Relaxed structures from a DFT study of the etch step (*Ge)(*Si)Si(OH)2 + H2O(g) → (*Ge)Si(OH)3 + *SiH (H2O breaking the Si-Si back bond; once the site has reacted with 1 H2O) on Si0.5Ge0.5(100)-(2×1), with one H on each dimer atom

They can include metastable forms, forms that only their symmetry keeps from distorting, and reference structures, such as a clean host or a free molecule. Many lattices were held, and may come from another functional. Learned potentials proposed many of the starting structures, and made any amorphous part.

A slab (28 Ge, 28 H, 3 O and 28 Si atoms), relaxed in r2SCAN+rVV10 with the first 32 atoms held:
87
Lattice="11.0667 0 0 0 11.0667 0 0 0 25" pbc="T T F"
H 3.598 0.842 6.015
H 9.121 0.841 6.005
H 4.704 1.916 6.021
H 10.257 1.954 6.036
H 0.807 3.582 6.037
H 6.372 3.599 6.016
H 1.93 4.685 6.029
H 7.483 4.721 6.046
H 9.133 6.326 6.044
H 3.584 6.371 6
H 4.724 7.489 6.036
H 10.237 7.505 6.044
H 0.831 9.102 6.049
H 6.342 9.119 6.042
H 1.928 10.234 6.016
H 7.467 10.225 6.018
Ge 2.767 0 6.959
Ge 8.3 0 6.959
Si 0 2.767 6.959
Ge 5.533 2.767 6.959
Ge 2.767 5.533 6.959
Si 8.3 5.533 6.959
Si 0 8.3 6.959
Si 5.533 8.3 6.959
Si 1.383 1.383 8.343
Ge 6.917 1.383 8.343
Si 4.15 4.15 8.343
Ge 9.683 4.15 8.343
Si 1.383 6.917 8.343
Si 6.917 6.917 8.343
Ge 4.15 9.683 8.343
Ge 9.683 9.683 8.343
Si 2.744 2.799 9.672
Si 0.033 5.521 9.704
Ge 5.525 5.546 9.73
Ge 2.753 8.283 9.745
Si 8.262 8.28 9.693
Si 5.545 11.057 9.717
Ge 11.065 0.046 9.765
Ge 8.333 2.742 9.792
Ge 4.142 1.4 11.028
Ge 9.636 6.869 11.045
Si 1.372 4.132 11.084
Si 6.936 4.174 11.062
Si 1.4 9.706 11.066
Ge 6.898 9.652 11.137
Si 9.709 1.393 11.236
Ge 4.162 6.939 11.239
Ge 5.58 2.811 12.418
Si 8.22 5.511 12.447
Ge 11.046 8.327 12.371
Si 2.775 11.057 12.376
Si 0.066 2.777 12.528
Ge 2.705 5.488 12.578
Ge 8.319 11.013 12.608
Si 5.543 8.34 12.655
Si 1.442 1.297 13.805
Ge 6.841 1.384 13.941
Ge 4.191 4.1 13.928
Ge 9.691 4.217 13.851
Si 6.963 6.889 13.904
Ge 1.293 6.987 13.923
Si 9.767 9.6 13.922
Si 4.086 9.794 13.878
Si 4.964 0.501 15.141
Ge 3.222 2.21 15.129
Si 10.54 6.05 15.145
Ge 2.243 8.898 15.124
Si 0.491 10.607 15.057
Ge 8.524 2.578 15.226
Si 5.499 5.604 15.245
Ge 8.814 7.784 15.173
H 9.573 1.526 15.647
O 4.425 6.709 15.872
H 3.736 6.348 16.441
H 6.832 4.238 16.511
H 10.896 5.637 16.535
H 0.176 11.003 16.46
H 5.285 0.217 16.564
H 2.791 2.561 16.572
H 8.046 3.147 16.59
O 6.149 4.919 16.582
H 8.461 8.142 16.622
H 2.582 8.597 16.605
H 5.333 8.087 16.691
O 5.988 8.761 16.939
H 5.496 9.401 17.461

A slab (28 Ge, 28 H, 3 O and 28 Si atoms), relaxed in r2SCAN+rVV10 with the first 32 atoms held:
87
Lattice="11.0667 0 0 0 11.0667 0 0 0 25" pbc="T T F"
H 3.598 0.842 6.015
H 9.121 0.841 6.005
H 4.704 1.916 6.021
H 10.257 1.954 6.036
H 0.807 3.582 6.037
H 6.372 3.599 6.016
H 1.93 4.685 6.029
H 7.483 4.721 6.046
H 9.133 6.326 6.044
H 3.584 6.371 6
H 4.724 7.489 6.036
H 10.237 7.505 6.044
H 0.831 9.102 6.049
H 6.342 9.119 6.042
H 1.928 10.234 6.016
H 7.467 10.225 6.018
Ge 2.767 0 6.959
Ge 8.3 0 6.959
Si 0 2.767 6.959
Ge 5.533 2.767 6.959
Ge 2.767 5.533 6.959
Si 8.3 5.533 6.959
Si 0 8.3 6.959
Si 5.533 8.3 6.959
Si 1.383 1.383 8.343
Ge 6.917 1.383 8.343
Si 4.15 4.15 8.343
Ge 9.683 4.15 8.343
Si 1.383 6.917 8.343
Si 6.917 6.917 8.343
Ge 4.15 9.683 8.343
Ge 9.683 9.683 8.343
Si 5.538 0.009 9.737
Si 2.746 2.8 9.677
Si 0.053 5.512 9.685
Ge 5.527 5.536 9.732
Ge 2.758 8.27 9.745
Si 8.259 8.29 9.686
Ge 11.062 0.046 9.761
Ge 8.322 2.737 9.796
Ge 9.684 6.893 10.986
Ge 4.158 1.452 11.075
Si 1.366 4.121 11.086
Si 6.939 4.179 11.078
Ge 6.884 9.647 11.148
Si 1.406 9.705 11.05
Si 9.701 1.388 11.234
Ge 4.145 6.901 11.243
Si 8.308 5.526 12.359
Ge 11.054 8.332 12.363
Si 2.779 11.051 12.354
Si 0.062 2.76 12.53
Ge 5.581 2.888 12.525
Ge 2.681 5.461 12.603
Si 5.53 8.296 12.644
Ge 8.306 11.025 12.616
Si 1.41 1.24 13.784
Ge 9.694 4.219 13.831
Si 7.043 6.866 13.794
Si 4.075 9.762 13.841
Ge 1.273 6.978 13.925
Si 9.745 9.588 13.909
Ge 6.839 1.39 13.979
Ge 4.098 4.111 14.065
H 6.356 5.801 14.574
Si 4.965 0.431 15.137
Ge 3.179 2.101 15.121
Ge 8.799 7.765 15.141
Ge 2.22 8.896 15.101
Si 0.453 10.587 15.051
Si 10.532 6.041 15.153
Ge 8.402 2.735 15.264
H 9.38 1.81 16.022
O 4.737 6.923 15.969
Si 4.377 5.33 16.107
H 7.737 3.585 16.378
H 0.14 11.007 16.448
H 5.296 0.015 16.531
H 10.87 5.635 16.547
H 4.134 7.501 16.456
H 2.729 2.388 16.58
H 8.351 8.142 16.568
H 2.584 8.598 16.583
H 6.224 4.23 16.811
O 2.878 5.34 16.776
H 2.526 4.489 17.054
O 5.356 4.514 17.122

A slab (28 Ge, 28 H, 3 O and 28 Si atoms), relaxed in r2SCAN+rVV10 with the first 32 atoms held:
87
Lattice="11.0667 0 0 0 11.0667 0 0 0 25" pbc="T T F"
H 3.598 0.842 6.015
H 9.121 0.841 6.005
H 4.704 1.916 6.021
H 10.257 1.954 6.036
H 0.807 3.582 6.037
H 6.372 3.599 6.016
H 1.93 4.685 6.029
H 7.483 4.721 6.046
H 9.133 6.326 6.044
H 3.584 6.371 6
H 4.724 7.489 6.036
H 10.237 7.505 6.044
H 0.831 9.102 6.049
H 6.342 9.119 6.042
H 1.928 10.234 6.016
H 7.467 10.225 6.018
Ge 2.767 0 6.959
Ge 8.3 0 6.959
Si 0 2.767 6.959
Ge 5.533 2.767 6.959
Ge 2.767 5.533 6.959
Si 8.3 5.533 6.959
Si 0 8.3 6.959
Si 5.533 8.3 6.959
Si 1.383 1.383 8.343
Ge 6.917 1.383 8.343
Si 4.15 4.15 8.343
Ge 9.683 4.15 8.343
Si 1.383 6.917 8.343
Si 6.917 6.917 8.343
Ge 4.15 9.683 8.343
Ge 9.683 9.683 8.343
Si 2.742 2.802 9.674
Si 0.042 5.516 9.704
Ge 5.526 5.541 9.731
Ge 2.752 8.28 9.747
Si 8.265 8.279 9.689
Si 5.542 11.064 9.717
Ge 11.065 0.046 9.764
Ge 8.334 2.74 9.794
Ge 4.142 1.41 11.035
Ge 9.646 6.869 11.032
Si 1.377 4.132 11.099
Si 6.933 4.168 11.066
Si 1.396 9.705 11.065
Ge 6.898 9.656 11.125
Si 9.716 1.398 11.238
Ge 4.152 6.923 11.238
Ge 5.568 2.826 12.441
Si 8.234 5.508 12.427
Ge 11.049 8.319 12.372
Si 2.77 11.062 12.369
Si 0.071 2.778 12.544
Ge 2.705 5.48 12.612
Si 5.539 8.337 12.623
Ge 8.321 11.018 12.596
Si 1.453 1.295 13.817
Si 4.069 9.772 13.848
Ge 6.835 1.373 13.932
Ge 9.681 4.218 13.857
Si 6.952 6.875 13.855
Ge 1.287 6.99 13.945
Si 9.771 9.615 13.908
Ge 4.192 4.096 13.991
Si 4.979 0.443 15.131
Ge 8.792 7.79 15.124
Ge 2.244 8.892 15.138
Si 0.494 10.605 15.057
Ge 3.242 2.172 15.17
Ge 8.474 2.607 15.233
Si 10.524 6.053 15.157
Si 5.452 5.696 15.253
H 9.511 1.588 15.756
O 4.332 6.755 15.8
H 5.339 0.026 16.519
H 7.923 3.23 16.547
H 0.156 11.013 16.452
H 2.808 2.492 16.618
H 6.868 4.455 16.555
O 6.191 5.144 16.629
H 10.845 5.66 16.56
H 4.639 7.261 16.587
H 8.386 8.172 16.571
H 2.584 8.63 16.619
H 6.134 6.776 17.901
H 6.366 8.293 17.864
O 5.68 7.629 17.992

A slab (28 Ge, 28 H, 3 O and 28 Si atoms), relaxed in r2SCAN+rVV10 with the first 32 atoms held:
87
Lattice="11.0667 0 0 0 11.0667 0 0 0 25" pbc="T T F"
H 3.598 0.842 6.015
H 9.121 0.841 6.005
H 4.704 1.916 6.021
H 10.257 1.954 6.036
H 0.807 3.582 6.037
H 6.372 3.599 6.016
H 1.93 4.685 6.029
H 7.483 4.721 6.046
H 9.133 6.326 6.044
H 3.584 6.371 6
H 4.724 7.489 6.036
H 10.237 7.505 6.044
H 0.831 9.102 6.049
H 6.342 9.119 6.042
H 1.928 10.234 6.016
H 7.467 10.225 6.018
Ge 2.767 0 6.959
Ge 8.3 0 6.959
Si 0 2.767 6.959
Ge 5.533 2.767 6.959
Ge 2.767 5.533 6.959
Si 8.3 5.533 6.959
Si 0 8.3 6.959
Si 5.533 8.3 6.959
Si 1.383 1.383 8.343
Ge 6.917 1.383 8.343
Si 4.15 4.15 8.343
Ge 9.683 4.15 8.343
Si 1.383 6.917 8.343
Si 6.917 6.917 8.343
Ge 4.15 9.683 8.343
Ge 9.683 9.683 8.343
Si 2.743 2.801 9.675
Si 0.039 5.516 9.705
Ge 5.527 5.54 9.731
Ge 2.752 8.28 9.746
Si 8.266 8.277 9.689
Si 5.543 11.063 9.715
Ge 11.064 0.047 9.765
Ge 8.335 2.741 9.794
Ge 4.145 1.408 11.032
Ge 9.641 6.864 11.038
Si 1.372 4.129 11.097
Si 6.935 4.17 11.068
Si 1.396 9.704 11.064
Ge 6.904 9.66 11.121
Si 9.718 1.4 11.24
Ge 4.153 6.923 11.237
Ge 5.58 2.814 12.437
Si 8.232 5.505 12.441
Ge 11.052 8.316 12.371
Si 2.768 11.063 12.366
Si 0.064 2.785 12.552
Ge 2.7 5.479 12.605
Si 5.541 8.344 12.616
Ge 8.322 11.022 12.598
Si 1.45 1.296 13.815
Si 4.072 9.774 13.841
Ge 6.853 1.384 13.945
Ge 9.668 4.209 13.88
Si 6.951 6.894 13.857
Ge 1.287 6.985 13.944
Si 9.778 9.617 13.903
Ge 4.191 4.089 13.966
Si 4.989 0.443 15.121
Ge 8.804 7.793 15.122
Ge 2.252 8.886 15.13
Si 0.503 10.6 15.056
Ge 3.248 2.169 15.16
Si 5.459 5.681 15.212
Si 10.525 6.05 15.16
Ge 8.507 2.576 15.27
H 9.573 1.505 15.603
O 4.306 6.675 15.827
H 5.333 0.025 16.515
O 6.379 5.079 16.462
H 0.173 10.997 16.456
H 2.823 2.498 16.611
H 8.027 3.115 16.628
H 10.849 5.673 16.566
H 4.648 7.228 16.563
H 8.413 8.187 16.572
H 2.6 8.623 16.61
H 6.054 4.296 16.918
H 6.377 6.837 17.722
H 6.483 8.364 17.709
O 5.861 7.645 17.867

A slab (28 Ge, 28 H, 3 O and 28 Si atoms), relaxed in r2SCAN+rVV10 with the first 32 atoms held:
87
Lattice="11.0667 0 0 0 11.0667 0 0 0 25" pbc="T T F"
H 3.598 0.842 6.015
H 9.121 0.841 6.005
H 4.704 1.916 6.021
H 10.257 1.954 6.036
H 0.807 3.582 6.037
H 6.372 3.599 6.016
H 1.93 4.685 6.029
H 7.483 4.721 6.046
H 9.133 6.326 6.044
H 3.584 6.371 6
H 4.724 7.489 6.036
H 10.237 7.505 6.044
H 0.831 9.102 6.049
H 6.342 9.119 6.042
H 1.928 10.234 6.016
H 7.467 10.225 6.018
Ge 2.767 0 6.959
Ge 8.3 0 6.959
Si 0 2.767 6.959
Ge 5.533 2.767 6.959
Ge 2.767 5.533 6.959
Si 8.3 5.533 6.959
Si 0 8.3 6.959
Si 5.533 8.3 6.959
Si 1.383 1.383 8.343
Ge 6.917 1.383 8.343
Si 4.15 4.15 8.343
Ge 9.683 4.15 8.343
Si 1.383 6.917 8.343
Si 6.917 6.917 8.343
Ge 4.15 9.683 8.343
Ge 9.683 9.683 8.343
Si 2.743 2.8 9.673
Si 0.038 5.517 9.707
Ge 5.527 5.542 9.73
Ge 2.753 8.281 9.746
Si 8.264 8.278 9.69
Si 5.543 11.061 9.717
Ge 11.065 0.046 9.764
Ge 8.334 2.741 9.794
Ge 4.143 1.406 11.032
Ge 9.639 6.867 11.039
Si 1.376 4.129 11.094
Si 6.933 4.17 11.067
Si 1.398 9.706 11.064
Ge 6.9 9.655 11.129
Si 9.714 1.395 11.237
Ge 4.158 6.927 11.237
Ge 5.575 2.815 12.433
Si 8.226 5.507 12.441
Ge 11.046 8.323 12.368
Si 2.772 11.061 12.371
Si 0.069 2.776 12.538
Ge 2.71 5.479 12.598
Si 5.538 8.341 12.634
Ge 8.321 11.016 12.601
Si 1.45 1.297 13.813
Ge 6.834 1.371 13.938
Ge 9.683 4.212 13.858
Si 6.96 6.892 13.878
Ge 1.289 6.989 13.926
Si 9.768 9.606 13.913
Si 4.079 9.787 13.859
Ge 4.195 4.092 13.971
Si 10.533 6.05 15.146
Ge 2.241 8.901 15.123
Si 0.489 10.608 15.056
Si 4.983 0.454 15.154
Ge 3.242 2.175 15.158
Ge 8.498 2.582 15.23
Si 5.5 5.645 15.249
Ge 8.807 7.787 15.153
H 9.547 1.545 15.687
O 4.449 6.787 15.842
H 3.745 6.463 16.416
H 5.328 0.068 16.545
H 6.799 4.285 16.548
H 10.882 5.651 16.542
H 0.167 11.005 16.457
H 2.801 2.518 16.599
H 7.994 3.171 16.575
O 6.172 5.02 16.61
H 8.426 8.161 16.597
H 2.579 8.607 16.603
H 5.299 8.133 16.89
O 5.801 8.757 17.437
H 6.345 8.189 17.992

A slab (28 Ge, 28 H, 3 O and 28 Si atoms), relaxed in r2SCAN+rVV10 with the first 32 atoms held:
87
Lattice="11.0667 0 0 0 11.0667 0 0 0 25" pbc="T T F"
H 3.598 0.842 6.015
H 9.121 0.841 6.005
H 4.704 1.916 6.021
H 10.257 1.954 6.036
H 0.807 3.582 6.037
H 6.372 3.599 6.016
H 1.93 4.685 6.029
H 7.483 4.721 6.046
H 9.133 6.326 6.044
H 3.584 6.371 6
H 4.724 7.489 6.036
H 10.237 7.505 6.044
H 0.831 9.102 6.049
H 6.342 9.119 6.042
H 1.928 10.234 6.016
H 7.467 10.225 6.018
Ge 2.767 0 6.959
Ge 8.3 0 6.959
Si 0 2.767 6.959
Ge 5.533 2.767 6.959
Ge 2.767 5.533 6.959
Si 8.3 5.533 6.959
Si 0 8.3 6.959
Si 5.533 8.3 6.959
Si 1.383 1.383 8.343
Ge 6.917 1.383 8.343
Si 4.15 4.15 8.343
Ge 9.683 4.15 8.343
Si 1.383 6.917 8.343
Si 6.917 6.917 8.343
Ge 4.15 9.683 8.343
Ge 9.683 9.683 8.343
Si 2.743 2.8 9.673
Si 0.037 5.518 9.706
Ge 5.527 5.542 9.73
Ge 2.753 8.281 9.746
Si 8.264 8.278 9.69
Si 5.544 11.06 9.717
Ge 11.065 0.046 9.764
Ge 8.334 2.74 9.794
Ge 4.143 1.405 11.032
Ge 9.638 6.868 11.04
Si 1.375 4.129 11.092
Si 6.936 4.171 11.065
Si 1.399 9.707 11.064
Ge 6.9 9.655 11.13
Si 9.714 1.394 11.238
Ge 4.157 6.929 11.237
Ge 5.578 2.816 12.43
Si 8.226 5.509 12.443
Ge 11.046 8.325 12.368
Si 2.774 11.059 12.372
Si 0.07 2.776 12.538
Ge 2.707 5.481 12.594
Si 5.539 8.34 12.634
Ge 8.321 11.015 12.602
Si 1.452 1.297 13.812
Ge 6.835 1.374 13.938
Ge 9.685 4.213 13.859
Si 6.959 6.893 13.881
Ge 1.289 6.99 13.926
Si 9.77 9.606 13.915
Si 4.082 9.787 13.861
Ge 4.194 4.093 13.961
Si 10.536 6.049 15.148
Ge 2.243 8.901 15.123
Si 0.492 10.608 15.056
Si 4.982 0.46 15.153
Ge 3.243 2.18 15.153
Ge 8.506 2.577 15.229
Si 5.5 5.636 15.245
Ge 8.808 7.786 15.155
H 9.556 1.536 15.677
O 4.444 6.77 15.844
H 3.712 6.44 16.378
H 5.327 0.081 16.546
H 6.808 4.271 16.529
H 10.889 5.647 16.542
H 0.17 11.005 16.457
H 2.802 2.528 16.593
H 8.008 3.16 16.58
O 6.175 5 16.598
H 8.434 8.161 16.601
H 2.583 8.607 16.602
H 5.261 8.128 16.89
O 5.768 8.764 17.419
H 6.309 8.205 17.985

A slab (28 Ge, 28 H, 3 O and 28 Si atoms), relaxed in r2SCAN+rVV10 with the first 32 atoms held:
87
Lattice="11.0667 0 0 0 11.0667 0 0 0 25" pbc="T T F"
H 3.598 0.842 6.015
H 9.121 0.841 6.005
H 4.704 1.916 6.021
H 10.257 1.954 6.036
H 0.807 3.582 6.037
H 6.372 3.599 6.016
H 1.93 4.685 6.029
H 7.483 4.721 6.046
H 9.133 6.326 6.044
H 3.584 6.371 6
H 4.724 7.489 6.036
H 10.237 7.505 6.044
H 0.831 9.102 6.049
H 6.342 9.119 6.042
H 1.928 10.234 6.016
H 7.467 10.225 6.018
Ge 2.767 0 6.959
Ge 8.3 0 6.959
Si 0 2.767 6.959
Ge 5.533 2.767 6.959
Ge 2.767 5.533 6.959
Si 8.3 5.533 6.959
Si 0 8.3 6.959
Si 5.533 8.3 6.959
Si 1.383 1.383 8.343
Ge 6.917 1.383 8.343
Si 4.15 4.15 8.343
Ge 9.683 4.15 8.343
Si 1.383 6.917 8.343
Si 6.917 6.917 8.343
Ge 4.15 9.683 8.343
Ge 9.683 9.683 8.343
Si 5.539 0.008 9.738
Si 2.748 2.799 9.678
Si 0.054 5.512 9.686
Ge 5.528 5.535 9.732
Ge 2.756 8.271 9.744
Si 8.259 8.29 9.685
Ge 11.061 0.047 9.761
Ge 8.321 2.738 9.796
Ge 9.684 6.893 10.984
Si 1.405 9.706 11.049
Ge 4.16 1.453 11.076
Si 1.365 4.119 11.086
Si 6.94 4.181 11.08
Ge 6.886 9.645 11.149
Si 9.7 1.389 11.233
Ge 4.145 6.901 11.24
Si 8.309 5.53 12.36
Ge 11.053 8.334 12.363
Si 2.782 11.05 12.352
Si 0.06 2.76 12.53
Ge 5.581 2.889 12.527
Ge 2.679 5.462 12.602
Si 5.53 8.293 12.643
Ge 8.308 11.024 12.617
Si 1.41 1.238 13.779
Ge 9.696 4.223 13.831
Si 7.044 6.867 13.797
Si 4.077 9.762 13.84
Ge 1.274 6.98 13.925
Si 9.747 9.589 13.91
Ge 6.842 1.392 13.978
Ge 4.094 4.11 14.067
H 6.36 5.803 14.579
Si 4.967 0.432 15.134
Ge 3.175 2.098 15.119
Ge 8.8 7.767 15.144
Ge 2.225 8.895 15.102
Si 0.456 10.587 15.051
Si 10.534 6.043 15.155
Ge 8.392 2.751 15.263
O 4.733 6.913 15.969
H 9.363 1.843 16.051
Si 4.372 5.321 16.114
H 7.709 3.618 16.353
H 0.145 11.016 16.446
H 5.291 0.019 16.53
H 10.872 5.634 16.548
H 4.151 7.489 16.483
H 2.724 2.381 16.578
H 8.352 8.15 16.569
H 2.588 8.6 16.584
H 6.211 4.21 16.826
O 2.872 5.334 16.781
H 2.537 4.49 17.099
O 5.346 4.507 17.136

A slab (28 Ge, 28 H, 3 O and 28 Si atoms), relaxed in r2SCAN+rVV10 with the first 32 atoms held:
87
Lattice="11.0667 0 0 0 11.0667 0 0 0 25" pbc="T T F"
H 3.598 0.842 6.015
H 9.121 0.841 6.005
H 4.704 1.916 6.021
H 10.257 1.954 6.036
H 0.807 3.582 6.037
H 6.372 3.599 6.016
H 1.93 4.685 6.029
H 7.483 4.721 6.046
H 9.133 6.326 6.044
H 3.584 6.371 6
H 4.724 7.489 6.036
H 10.237 7.505 6.044
H 0.831 9.102 6.049
H 6.342 9.119 6.042
H 1.928 10.234 6.016
H 7.467 10.225 6.018
Ge 2.767 0 6.959
Ge 8.3 0 6.959
Si 0 2.767 6.959
Ge 5.533 2.767 6.959
Ge 2.767 5.533 6.959
Si 8.3 5.533 6.959
Si 0 8.3 6.959
Si 5.533 8.3 6.959
Si 1.383 1.383 8.343
Ge 6.917 1.383 8.343
Si 4.15 4.15 8.343
Ge 9.683 4.15 8.343
Si 1.383 6.917 8.343
Si 6.917 6.917 8.343
Ge 4.15 9.683 8.343
Ge 9.683 9.683 8.343
Si 5.539 0.008 9.738
Si 2.749 2.799 9.678
Si 0.054 5.511 9.687
Ge 5.529 5.534 9.731
Ge 2.755 8.271 9.744
Si 8.261 8.289 9.685
Ge 11.06 0.048 9.761
Ge 8.321 2.738 9.797
Ge 9.683 6.89 10.987
Si 1.405 9.707 11.048
Ge 4.164 1.456 11.078
Si 1.364 4.116 11.087
Si 6.941 4.181 11.081
Ge 6.89 9.648 11.146
Si 9.699 1.388 11.234
Ge 4.146 6.901 11.239
Si 2.782 11.051 12.349
Si 8.309 5.525 12.365
Ge 11.052 8.335 12.36
Si 0.055 2.762 12.533
Ge 5.592 2.886 12.534
Ge 2.679 5.461 12.6
Si 5.533 8.297 12.637
Ge 8.304 11.027 12.619
Si 1.407 1.237 13.778
Ge 9.683 4.21 13.843
Si 7.04 6.867 13.794
Si 4.083 9.767 13.835
Ge 1.27 6.978 13.919
Si 9.746 9.589 13.909
Ge 6.858 1.4 13.993
Ge 4.093 4.108 14.063
H 6.341 5.818 14.579
Si 4.974 0.434 15.133
Ge 3.177 2.093 15.115
Si 10.531 6.04 15.148
Ge 8.798 7.765 15.139
Ge 2.226 8.894 15.088
Si 0.457 10.584 15.05
Ge 8.406 2.739 15.304
H 9.426 1.784 15.967
Si 4.368 5.313 16.109
O 4.796 6.894 16.135
H 7.726 3.543 16.42
H 4.084 7.492 16.402
H 0.155 11.003 16.45
H 5.283 0.016 16.531
H 10.879 5.643 16.543
H 2.721 2.389 16.573
H 8.353 8.148 16.567
H 2.602 8.584 16.569
O 2.855 5.338 16.76
H 2.418 4.487 16.869
O 5.434 4.428 16.979
H 5.797 4.839 17.77

A slab (28 Ge, 28 H, 3 O and 28 Si atoms), relaxed in r2SCAN+rVV10 with the first 32 atoms held:
87
Lattice="11.0667 0 0 0 11.0667 0 0 0 25" pbc="T T F"
H 3.598 0.842 6.015
H 9.121 0.841 6.005
H 4.704 1.916 6.021
H 10.257 1.954 6.036
H 0.807 3.582 6.037
H 6.372 3.599 6.016
H 1.93 4.685 6.029
H 7.483 4.721 6.046
H 9.133 6.326 6.044
H 3.584 6.371 6
H 4.724 7.489 6.036
H 10.237 7.505 6.044
H 0.831 9.102 6.049
H 6.342 9.119 6.042
H 1.928 10.234 6.016
H 7.467 10.225 6.018
Ge 2.767 0 6.959
Ge 8.3 0 6.959
Si 0 2.767 6.959
Ge 5.533 2.767 6.959
Ge 2.767 5.533 6.959
Si 8.3 5.533 6.959
Si 0 8.3 6.959
Si 5.533 8.3 6.959
Si 1.383 1.383 8.343
Ge 6.917 1.383 8.343
Si 4.15 4.15 8.343
Ge 9.683 4.15 8.343
Si 1.383 6.917 8.343
Si 6.917 6.917 8.343
Ge 4.15 9.683 8.343
Ge 9.683 9.683 8.343
Si 5.539 0.008 9.738
Si 2.747 2.8 9.678
Si 0.054 5.512 9.687
Ge 5.528 5.535 9.732
Ge 2.755 8.271 9.745
Si 8.26 8.289 9.685
Ge 11.062 0.046 9.761
Ge 8.321 2.738 9.796
Ge 9.685 6.893 10.986
Si 1.405 9.706 11.05
Ge 4.159 1.452 11.075
Si 1.366 4.119 11.088
Si 6.941 4.181 11.079
Ge 6.885 9.643 11.147
Si 9.701 1.389 11.233
Ge 4.144 6.9 11.241
Si 8.309 5.529 12.361
Ge 11.054 8.333 12.364
Si 2.781 11.05 12.352
Si 0.06 2.76 12.531
Ge 5.583 2.887 12.526
Ge 2.681 5.46 12.606
Si 5.529 8.293 12.643
Ge 8.308 11.022 12.614
Si 1.411 1.238 13.781
Ge 9.694 4.221 13.833
Si 7.044 6.867 13.796
Si 4.076 9.76 13.84
Ge 1.272 6.978 13.926
Si 9.747 9.589 13.91
Ge 6.842 1.388 13.976
Ge 4.101 4.11 14.068
H 6.359 5.805 14.58
Si 4.967 0.43 15.134
Ge 3.178 2.098 15.119
Ge 8.798 7.767 15.143
Ge 2.222 8.893 15.103
Si 0.457 10.586 15.053
Si 10.532 6.043 15.156
Ge 8.401 2.736 15.265
H 9.385 1.812 16.017
O 4.734 6.915 15.973
Si 4.369 5.324 16.114
H 7.732 3.579 16.383
H 0.146 11.01 16.449
H 5.291 0.015 16.53
H 10.869 5.636 16.55
H 4.144 7.496 16.471
H 2.728 2.384 16.578
H 8.349 8.151 16.568
H 2.586 8.598 16.585
H 6.197 4.202 16.837
O 2.864 5.337 16.771
H 2.521 4.488 17.068
O 5.336 4.513 17.144

A slab (28 Ge, 28 H, 3 O and 28 Si atoms), relaxed in r2SCAN+rVV10 with the first 32 atoms held:
87
Lattice="11.0667 0 0 0 11.0667 0 0 0 25" pbc="T T F"
H 3.598 0.842 6.015
H 9.121 0.841 6.006
H 4.704 1.916 6.021
H 10.257 1.954 6.036
H 0.807 3.582 6.037
H 6.372 3.599 6.017
H 1.93 4.685 6.029
H 7.483 4.721 6.046
H 9.133 6.326 6.044
H 3.584 6.371 6
H 4.724 7.488 6.036
H 10.237 7.505 6.044
H 0.831 9.102 6.049
H 6.342 9.119 6.042
H 1.928 10.234 6.017
H 7.467 10.225 6.018
Ge 2.767 0 6.959
Ge 8.3 0 6.959
Si 0 2.767 6.959
Ge 5.533 2.767 6.959
Ge 2.767 5.533 6.959
Si 8.3 5.533 6.959
Si 0 8.3 6.959
Si 5.533 8.3 6.959
Si 1.383 1.383 8.343
Ge 6.917 1.383 8.343
Si 4.15 4.15 8.343
Ge 9.683 4.15 8.343
Si 1.383 6.917 8.343
Si 6.917 6.917 8.343
Ge 4.15 9.683 8.343
Ge 9.683 9.683 8.343
Si 5.539 0.007 9.738
Si 2.748 2.799 9.678
Si 0.054 5.512 9.686
Ge 5.528 5.535 9.732
Ge 2.756 8.27 9.745
Si 8.259 8.29 9.686
Ge 11.062 0.046 9.762
Ge 8.322 2.737 9.797
Ge 9.685 6.893 10.985
Ge 4.161 1.453 11.077
Si 1.366 4.119 11.088
Si 6.941 4.181 11.08
Ge 6.885 9.643 11.149
Si 1.406 9.707 11.051
Si 9.701 1.388 11.235
Ge 4.145 6.899 11.242
Si 8.31 5.53 12.361
Ge 11.055 8.333 12.364
Si 2.782 11.052 12.354
Si 0.06 2.761 12.532
Ge 5.586 2.887 12.529
Ge 2.68 5.46 12.606
Si 5.529 8.293 12.645
Ge 8.308 11.021 12.616
Si 1.412 1.241 13.782
Ge 9.693 4.222 13.834
Si 7.046 6.867 13.798
Si 4.076 9.762 13.841
Ge 1.273 6.979 13.927
Si 9.749 9.589 13.911
Ge 6.844 1.387 13.98
Ge 4.1 4.11 14.069
H 6.368 5.801 14.583
Si 4.968 0.43 15.136
Ge 3.179 2.1 15.123
Ge 8.801 7.769 15.146
Ge 2.223 8.895 15.104
Si 0.457 10.588 15.052
Si 10.533 6.042 15.158
Ge 8.401 2.737 15.267
O 4.731 6.928 15.942
H 9.385 1.819 16.028
Si 4.379 5.335 16.107
H 7.728 3.583 16.378
H 0.144 11.015 16.447
H 5.292 0.014 16.531
H 4.163 7.505 16.471
H 2.729 2.384 16.582
H 10.872 5.634 16.551
H 8.35 8.154 16.57
H 2.586 8.603 16.587
H 6.225 4.237 16.825
O 2.884 5.349 16.785
H 2.555 4.507 17.115
O 5.361 4.537 17.135
